Relaxed point defects in Zn2CdBeTe4 (Pmn21)

Each is one defect in a periodic cell, named by the atoms that it adds and removes. Nearby atoms may have rearranged, and its site needn't be the most stable one. Unless it was free, the lattice is the bulk crystal's, which may come from another functional.

One interstitial H atom (Be6Cd6HTe24Zn12, charge +1), loosely relaxed in HSE06:
49
Lattice="0 7.3738 -7.0557 8.593 0 -7.0557 -8.593 -7.3738 -7.0557" pbc="T T T"
Te -0.037 -1.051 -18.307
Be -0.056 1.28 -17.601
Te -0.034 -5.965 -15.205
Te -0.028 1.43 -15.181
Te -2.374 -2.43 -14.972
Te 6.252 4.961 -14.975
Te -4.299 1.063 -14.813
Te 4.289 1.072 -14.787
Cd 0.016 -1.195 -14.221
Zn -2.173 -4.914 -14.093
Be -4.316 -1.271 -14.119
Zn 2.142 2.42 -14.057
Zn -2.193 2.451 -14.086
Te -4.367 -1.401 -11.685
Te 4.332 -1.332 -11.672
Te 4.289 5.975 -11.664
Te 1.912 -5.007 -11.498
Te -1.973 -4.944 -11.447
Te -0.335 -0.884 -11.359
Te 6.611 2.437 -11.439
Te -2.027 2.489 -11.444
Te 1.911 2.456 -11.433
Cd -4.343 -6.196 -10.567
H 0.943 -1.663 -10.562
Zn 2.135 4.942 -10.55
Zn 6.424 4.922 -10.552
Zn -2.32 -2.519 -10.524
Zn -6.512 -2.442 -10.543
Cd -4.327 1.139 -10.533
Cd 4.255 1.236 -10.491
Be -0.079 1.419 -10.541
Zn 2.674 -2.827 -10.406
Te -0.033 1.431 -8.13
Te -6.225 -2.451 -7.905
Te 2.363 -2.452 -7.868
Te -2.357 -2.43 -7.911
Te 2.335 4.943 -7.918
Te 4.28 1.077 -7.707
Zn -6.445 -4.947 -7.09
Be -4.293 -1.268 -7.058
Be 4.321 -1.262 -7.034
Cd -0.022 -1.142 -7.035
Zn -2.183 2.476 -7.019
Zn 2.138 2.471 -7.022
Cd 0.004 6.22 -7.004
Te 1.914 2.462 -4.389
Te 0.018 -1.042 -4.234
Zn -2.113 -2.388 -3.492
Be -0.031 1.295 -3.529

One interstitial H atom (Be6Cd6HTe24Zn12, atomic moments summing to 0.6 μB), relaxed in HSE06:
49
Lattice="0 7.3738 -7.0557 8.593 0 -7.0557 -8.593 -7.3738 -7.0557" pbc="T T T"
Te -0.05 -1.06 -18.295
Be -0.027 1.289 -17.626
Te -0.024 -5.964 -15.197
Te -0.016 1.451 -15.207
Te -2.387 -2.444 -14.981
Te 6.263 4.959 -14.963
Te 2.347 -2.437 -14.932
Te -4.296 1.064 -14.787
Te 4.302 1.059 -14.784
Cd -0.025 -1.157 -14.195
Zn -2.177 -4.921 -14.091
Be -4.319 -1.282 -14.1
Zn -2.173 2.453 -14.071
Zn 2.158 2.41 -14.041
Te -4.391 -1.423 -11.668
Te 4.335 -1.375 -11.658
Te 4.293 5.99 -11.639
Te 1.958 -5.024 -11.466
Te -0.524 -0.781 -11.471
Te -1.959 -4.931 -11.448
Te 1.917 2.435 -11.416
Te 6.614 2.424 -11.434
Te -2.014 2.552 -11.429
H 1.067 -1.716 -10.801
Be -0.104 1.401 -10.563
Cd -4.318 -6.181 -10.538
Zn 2.395 -2.657 -10.455
Zn -2.285 -2.488 -10.526
Zn -6.523 -2.441 -10.517
Cd -4.281 1.139 -10.538
Cd 4.255 1.176 -10.509
Zn 2.137 4.928 -10.55
Zn 6.417 4.909 -10.548
Te -0.032 1.399 -8.138
Te -2.347 -2.432 -7.908
Te 2.332 4.934 -7.91
Te 2.413 -2.489 -7.832
Te 4.281 1.064 -7.708
Zn -6.448 -4.938 -7.039
Be -4.278 -1.273 -7.03
Be 4.327 -1.279 -7.004
Cd 0.041 -1.192 -7.049
Zn -2.169 2.461 -7.021
Zn 2.128 2.451 -7.025
Cd 0.006 6.216 -6.991
Te 1.927 2.46 -4.38
Te 0.039 -1.033 -4.232
Zn -2.113 -2.354 -3.494
Be -0.016 1.293 -3.523

One interstitial H atom (Be6Cd6HTe24Zn12, charge -1), loosely relaxed in HSE06:
49
Lattice="0 7.3738 -7.0557 8.593 0 -7.0557 -8.593 -7.3738 -7.0557" pbc="T T T"
Te 0.002 -1.063 -18.299
Te 0.006 -6.081 -15.236
Te -0.001 1.358 -15.156
Te -2.366 -2.49 -15.057
Te 6.255 4.898 -15.009
Te -4.268 1.014 -14.809
Te 4.29 1.021 -14.809
Zn -2.126 -4.959 -14.162
Cd 0.014 -1.283 -14.162
Be -4.286 -1.331 -14.121
Zn -2.13 2.424 -14.086
Zn 2.132 2.419 -14.08
Te -4.336 -1.457 -11.697
Te 4.286 -1.446 -11.695
Te 4.337 5.883 -11.686
Te -2.007 -4.957 -11.533
Te 2.007 -4.949 -11.544
Te 6.651 2.335 -11.493
Te -1.974 2.396 -11.444
Te 1.95 2.41 -11.447
Te -0.012 -1.07 -11.348
Zn -6.55 -2.533 -10.673
Cd -4.279 -6.289 -10.563
Zn -2.138 -2.49 -10.615
Zn 2.067 -2.515 -10.583
Cd -4.332 1.102 -10.559
Cd 4.291 1.112 -10.576
Be -0.016 1.25 -10.618
Zn 6.557 4.845 -10.648
Zn 2.159 4.888 -10.574
Be 0.001 -4.838 -10.197
H -0.002 -3.577 -9.626
Te -0.005 1.341 -8.173
Te -6.209 -2.502 -8.012
Te -2.359 -2.472 -7.969
Te 2.379 -2.492 -7.953
Te 2.364 4.878 -7.945
Te 4.324 1.004 -7.765
Zn -6.436 -4.968 -7.114
Be -4.286 -1.33 -7.071
Cd 0.01 -1.257 -7.074
Be 4.31 -1.34 -7.063
Zn -2.155 2.398 -7.075
Zn 2.17 2.387 -7.071
Cd 0.014 6.102 -6.935
Te 1.96 2.324 -4.439
Te 0.004 -1.144 -4.257
Be -0.004 1.191 -3.562
Zn -2.163 -2.48 -3.53
